Relaxed structures from a DFT study of acetylacetone (enol) adsorbed on bare Pt(111)

They can include metastable forms and reference structures, such as a clean host or a free molecule. Learned potentials proposed many of the starting structures, and made any amorphous part.

A slab (C5H8O2Pt64), relaxed in r2SCAN+rVV10 with the first 32 atoms held:
79
Lattice="11.1024 0 0 -5.5512 9.615 0 0 0 28" pbc="T T F"
Pt 0 1.603 5
Pt 2.776 1.603 5
Pt 5.551 1.603 5
Pt 8.327 1.603 5
Pt -1.388 4.006 5
Pt 1.388 4.006 5
Pt 4.163 4.006 5
Pt 6.939 4.006 5
Pt -2.776 6.41 5
Pt 0 6.41 5
Pt 2.776 6.41 5
Pt 5.551 6.41 5
Pt -4.163 8.814 5
Pt -1.388 8.814 5
Pt 1.388 8.814 5
Pt 4.163 8.814 5
Pt 1.388 0.801 7.266
Pt 4.163 0.801 7.266
Pt 6.939 0.801 7.266
Pt 9.715 0.801 7.266
Pt 0 3.205 7.266
Pt 2.776 3.205 7.266
Pt 5.551 3.205 7.266
Pt 8.327 3.205 7.266
Pt -1.388 5.609 7.266
Pt 1.388 5.609 7.266
Pt 4.163 5.609 7.266
Pt 6.939 5.609 7.266
Pt -2.776 8.012 7.266
Pt 0 8.012 7.266
Pt 2.776 8.012 7.266
Pt 5.551 8.012 7.266
Pt 1.389 2.393 9.501
Pt 4.168 2.392 9.507
Pt 6.951 2.386 9.499
Pt -2.774 4.807 9.516
Pt 2.781 4.8 9.5
Pt 5.551 4.802 9.498
Pt -4.118 7.184 9.548
Pt -1.377 7.192 9.546
Pt 4.18 7.205 9.496
Pt -5.538 9.598 9.501
Pt -2.772 9.604 9.499
Pt 0.015 9.602 9.5
Pt 2.797 9.597 9.491
Pt -1.374 2.433 9.552
Pt -0.003 4.816 9.571
Pt 1.368 7.181 9.553
Pt 0.035 1.545 11.798
Pt 8.331 1.538 11.788
Pt 2.789 1.58 11.794
Pt 5.561 1.584 11.793
Pt -1.413 3.902 11.837
Pt 1.425 3.967 11.767
Pt 4.179 3.982 11.794
Pt 6.911 3.96 11.758
Pt 2.84 6.391 11.777
Pt 5.585 6.386 11.793
Pt -4.138 8.779 11.802
Pt -1.381 8.841 11.757
Pt 1.437 8.827 11.787
Pt 4.202 8.782 11.801
Pt -2.738 6.352 11.931
Pt 0.076 6.467 11.945
O -1.773 4.437 13.827
C -2.025 5.786 13.862
C -0.763 6.593 13.927
H -0.896 7.65 14.15
H -0.333 4.338 14.397
C 0.445 6.026 14.441
H 2.525 6.422 14.636
H 1.506 7.881 14.58
O 0.551 4.749 14.693
H 7.094 5.579 14.65
H -3.332 7.213 14.824
C -3.103 6.148 14.86
C 1.57 6.856 14.941
H -2.752 5.889 15.867
H 1.533 6.844 16.036

A slab (C5H8O2Pt64), relaxed in r2SCAN+rVV10 with the first 32 atoms held:
79
Lattice="11.1024 0 0 -5.5512 9.615 0 0 0 28" pbc="T T F"
Pt 0 1.603 5
Pt 2.776 1.603 5
Pt 5.551 1.603 5
Pt 8.327 1.603 5
Pt -1.388 4.006 5
Pt 1.388 4.006 5
Pt 4.163 4.006 5
Pt 6.939 4.006 5
Pt -2.776 6.41 5
Pt 0 6.41 5
Pt 2.776 6.41 5
Pt 5.551 6.41 5
Pt -4.163 8.814 5
Pt -1.388 8.814 5
Pt 1.388 8.814 5
Pt 4.163 8.814 5
Pt 1.388 0.801 7.266
Pt 4.163 0.801 7.266
Pt 6.939 0.801 7.266
Pt 9.715 0.801 7.266
Pt 0 3.205 7.266
Pt 2.776 3.205 7.266
Pt 5.551 3.205 7.266
Pt 8.327 3.205 7.266
Pt -1.388 5.609 7.266
Pt 1.388 5.609 7.266
Pt 4.163 5.609 7.266
Pt 6.939 5.609 7.266
Pt -2.776 8.012 7.266
Pt 0 8.012 7.266
Pt 2.776 8.012 7.266
Pt 5.551 8.012 7.266
Pt 1.398 2.404 9.498
Pt 4.162 2.386 9.501
Pt 6.934 2.385 9.49
Pt 9.713 2.401 9.494
Pt 0.008 4.81 9.505
Pt 2.785 4.809 9.506
Pt 5.55 4.817 9.51
Pt 8.324 4.801 9.494
Pt -4.167 7.223 9.538
Pt -1.378 7.218 9.495
Pt 1.398 7.214 9.504
Pt 0.004 9.609 9.503
Pt 2.809 9.591 9.539
Pt 5.552 9.607 9.544
Pt 4.182 7.221 9.572
Pt -2.809 9.593 9.565
Pt -2.73 6.386 11.739
Pt 0.011 1.648 11.753
Pt 2.789 1.6 11.8
Pt 5.55 1.585 11.795
Pt 8.314 1.606 11.772
Pt -1.375 4.007 11.782
Pt 1.396 4.006 11.794
Pt 4.155 3.974 11.788
Pt 6.958 3.966 11.771
Pt 5.549 6.336 11.82
Pt 0.016 6.413 11.79
Pt 2.76 6.4 11.789
Pt -1.374 8.808 11.792
Pt 1.401 8.811 11.797
Pt -4.195 8.813 11.953
Pt 4.161 8.862 11.977
O 6.077 6.375 14.032
C -4.906 8.739 13.963
C 4.681 8.907 14.03
H -0.764 1.445 14.251
C 6.731 7.425 14.294
H 4.393 7.044 14.391
H -4.378 9.567 14.437
H 8.734 0.745 14.561
O 3.974 7.892 14.63
C 9.808 0.591 14.678
H -2.584 6.37 14.784
H -2.425 8.151 14.845
C -3.083 7.305 15.041
H 10.035 0.526 15.749
H -3.317 7.285 16.112

A slab (C5H8O2Pt64), relaxed in r2SCAN+rVV10 with the first 32 atoms held:
79
Lattice="11.1024 0 0 -5.5512 9.615 0 0 0 28" pbc="T T F"
Pt 0 1.603 5
Pt 2.776 1.603 5
Pt 5.551 1.603 5
Pt 8.327 1.603 5
Pt -1.388 4.006 5
Pt 1.388 4.006 5
Pt 4.163 4.006 5
Pt 6.939 4.006 5
Pt -2.776 6.41 5
Pt 0 6.41 5
Pt 2.776 6.41 5
Pt 5.551 6.41 5
Pt -4.163 8.814 5
Pt -1.388 8.814 5
Pt 1.388 8.814 5
Pt 4.163 8.814 5
Pt 1.388 0.801 7.266
Pt 4.163 0.801 7.266
Pt 6.939 0.801 7.266
Pt 9.715 0.801 7.266
Pt 0 3.205 7.266
Pt 2.776 3.205 7.266
Pt 5.551 3.205 7.266
Pt 8.327 3.205 7.266
Pt -1.388 5.609 7.266
Pt 1.388 5.609 7.266
Pt 4.163 5.609 7.266
Pt 6.939 5.609 7.266
Pt -2.776 8.012 7.266
Pt 0 8.012 7.266
Pt 2.776 8.012 7.266
Pt 5.551 8.012 7.266
Pt 0.002 0.001 9.504
Pt 8.324 0.003 9.499
Pt 1.382 2.399 9.499
Pt 4.161 2.404 9.504
Pt 6.936 2.398 9.501
Pt 9.712 2.401 9.507
Pt -2.775 4.808 9.5
Pt -0.008 4.81 9.501
Pt 2.769 4.805 9.507
Pt 5.55 4.806 9.507
Pt -1.393 7.233 9.549
Pt 1.389 7.211 9.503
Pt 4.16 7.212 9.509
Pt 6.931 7.21 9.506
Pt -2.761 9.599 9.55
Pt -0.022 9.601 9.552
Pt -0.016 1.601 11.795
Pt 2.746 1.618 11.763
Pt 5.557 1.62 11.775
Pt 8.322 1.601 11.793
Pt -1.397 3.998 11.787
Pt 1.377 4.005 11.791
Pt 4.154 4.011 11.789
Pt 6.93 4.001 11.79
Pt -2.807 6.384 11.773
Pt 0.006 6.386 11.772
Pt 2.773 6.404 11.792
Pt 5.536 6.404 11.796
Pt -4.2 8.808 11.789
Pt 1.409 8.811 11.776
Pt 4.154 8.812 11.792
Pt -1.396 8.799 11.991
C -1.51 8.822 14.18
H -2.58 8.671 14.312
H 2.645 1.507 14.354
H -2.232 6.213 14.392
C 4.549 0.523 14.628
H -0.582 5.573 14.627
C -0.705 7.701 14.596
H 4.028 2.588 14.715
H 0.696 8.906 14.849
O 5.755 0.678 14.886
C 3.576 1.618 14.917
C -1.277 6.368 14.896
O 0.534 7.873 14.901
H 3.339 1.565 15.987
H -1.433 6.328 15.982

A slab (C5H8O2Pt64), relaxed in rev-vdW-DF2 with the first 32 atoms held:
79
Lattice="11.1835 0 0 -5.5917 9.6852 0 0 0 28.2044" pbc="T T F"
Pt 0 1.615 5.037
Pt 2.796 1.615 5.037
Pt 5.591 1.615 5.037
Pt 8.388 1.615 5.037
Pt -1.398 4.035 5.037
Pt 1.398 4.035 5.037
Pt 4.193 4.035 5.037
Pt 6.99 4.035 5.037
Pt -2.796 6.457 5.037
Pt 0 6.457 5.037
Pt 2.796 6.457 5.037
Pt 5.592 6.457 5.037
Pt -4.193 8.878 5.037
Pt -1.398 8.878 5.037
Pt 1.398 8.878 5.037
Pt 4.193 8.878 5.037
Pt 1.398 0.807 7.319
Pt 4.193 0.807 7.319
Pt 6.99 0.807 7.319
Pt 9.786 0.807 7.319
Pt 0 3.228 7.319
Pt 2.796 3.228 7.319
Pt 5.592 3.228 7.319
Pt 8.388 3.228 7.319
Pt -1.398 5.65 7.319
Pt 1.398 5.65 7.319
Pt 4.193 5.65 7.319
Pt 6.99 5.65 7.319
Pt -2.796 8.07 7.319
Pt 0 8.07 7.319
Pt 2.796 8.07 7.319
Pt 5.592 8.07 7.319
Pt -1.386 2.448 9.618
Pt 1.398 2.412 9.57
Pt 4.197 2.412 9.576
Pt 7 2.406 9.568
Pt -2.795 4.843 9.583
Pt 2.8 4.837 9.569
Pt 5.591 4.839 9.567
Pt -0.006 4.852 9.636
Pt -4.152 7.24 9.615
Pt -1.389 7.247 9.611
Pt 1.379 7.238 9.617
Pt 4.209 7.259 9.566
Pt -5.581 9.671 9.571
Pt -2.794 9.676 9.568
Pt 0.013 9.674 9.569
Pt 2.815 9.67 9.562
Pt 1.433 4.002 11.85
Pt 6.959 3.994 11.84
Pt -1.393 8.91 11.84
Pt 0.032 1.563 11.88
Pt 2.807 1.597 11.877
Pt 5.599 1.6 11.876
Pt 8.389 1.557 11.871
Pt -1.421 3.94 11.917
Pt 4.205 4.017 11.876
Pt 2.853 6.441 11.859
Pt 5.622 6.437 11.875
Pt -4.171 8.847 11.884
Pt 1.442 8.893 11.869
Pt 4.228 8.851 11.881
Pt -2.756 6.403 12.008
Pt 0.069 6.514 12.022
O -1.794 4.483 13.929
C -2.038 5.842 13.958
C -0.766 6.641 14.019
H -0.898 7.708 14.238
H -0.388 4.381 14.526
C 0.424 6.069 14.587
H 1.499 7.928 14.721
H 7.153 5.648 14.766
H 2.515 6.452 14.81
O 0.509 4.79 14.854
H -3.334 7.289 14.933
C -3.111 6.214 14.966
C 1.551 6.899 15.097
H -2.751 5.952 15.978
H 1.498 6.902 16.2

A slab (C5H8O2Pt64), relaxed in vdW-DF2 with the first 32 atoms held:
79
Lattice="11.6431 0 0 -5.8215 10.0832 0 0 0 29.3636" pbc="T T F"
Pt 0 1.681 5.243
Pt 2.911 1.681 5.243
Pt 5.821 1.681 5.243
Pt 8.732 1.681 5.243
Pt -1.456 4.201 5.243
Pt 1.456 4.201 5.243
Pt 4.366 4.201 5.243
Pt 7.277 4.201 5.243
Pt -2.911 6.722 5.243
Pt 0 6.722 5.243
Pt 2.911 6.722 5.243
Pt 5.821 6.722 5.243
Pt -4.366 9.243 5.243
Pt -1.456 9.243 5.243
Pt 1.456 9.243 5.243
Pt 4.366 9.243 5.243
Pt 1.456 0.84 7.62
Pt 4.366 0.84 7.62
Pt 7.277 0.84 7.62
Pt 10.188 0.84 7.62
Pt 0 3.361 7.62
Pt 2.911 3.361 7.62
Pt 5.821 3.361 7.62
Pt 8.732 3.361 7.62
Pt -1.456 5.882 7.62
Pt 1.456 5.882 7.62
Pt 4.366 5.882 7.62
Pt 7.277 5.882 7.62
Pt -2.911 8.402 7.62
Pt 0 8.402 7.62
Pt 2.911 8.402 7.62
Pt 5.821 8.402 7.62
Pt 2.952 10.055 9.946
Pt 1.465 2.5 9.958
Pt 4.385 2.5 9.965
Pt 7.311 2.492 9.956
Pt -1.423 2.563 10.04
Pt -2.893 5.039 9.981
Pt 0.004 5.045 10.043
Pt 2.928 5.029 9.956
Pt 5.836 5.031 9.954
Pt -4.294 7.52 10.017
Pt -1.434 7.531 10.009
Pt 1.435 7.511 10.038
Pt 4.399 7.55 9.954
Pt -5.796 10.056 9.961
Pt -2.896 10.063 9.955
Pt 0.035 10.056 9.957
Pt 1.536 4.136 12.325
Pt 7.268 4.129 12.319
Pt -1.418 9.269 12.321
Pt 0.088 1.575 12.386
Pt 2.962 1.637 12.373
Pt 5.866 1.64 12.371
Pt 8.77 1.563 12.374
Pt -1.461 4.01 12.43
Pt 4.417 4.154 12.371
Pt 3.037 6.679 12.358
Pt 5.906 6.674 12.377
Pt -4.295 9.173 12.39
Pt 1.563 9.249 12.373
Pt 4.458 9.177 12.391
Pt -2.809 6.635 12.542
Pt 0.149 6.801 12.534
O -1.813 4.669 14.495
C -2.019 6.02 14.565
C -0.749 6.831 14.647
H -0.889 7.892 14.827
H -0.26 4.53 15.157
C 0.429 6.291 15.237
H 7.612 5.857 15.358
H 1.456 8.173 15.446
O 0.573 4.993 15.484
H 2.51 6.74 15.459
H -3.322 7.478 15.542
C -3.115 6.407 15.567
C 1.544 7.14 15.776
H -2.77 6.137 16.574
H 1.509 7.099 16.87
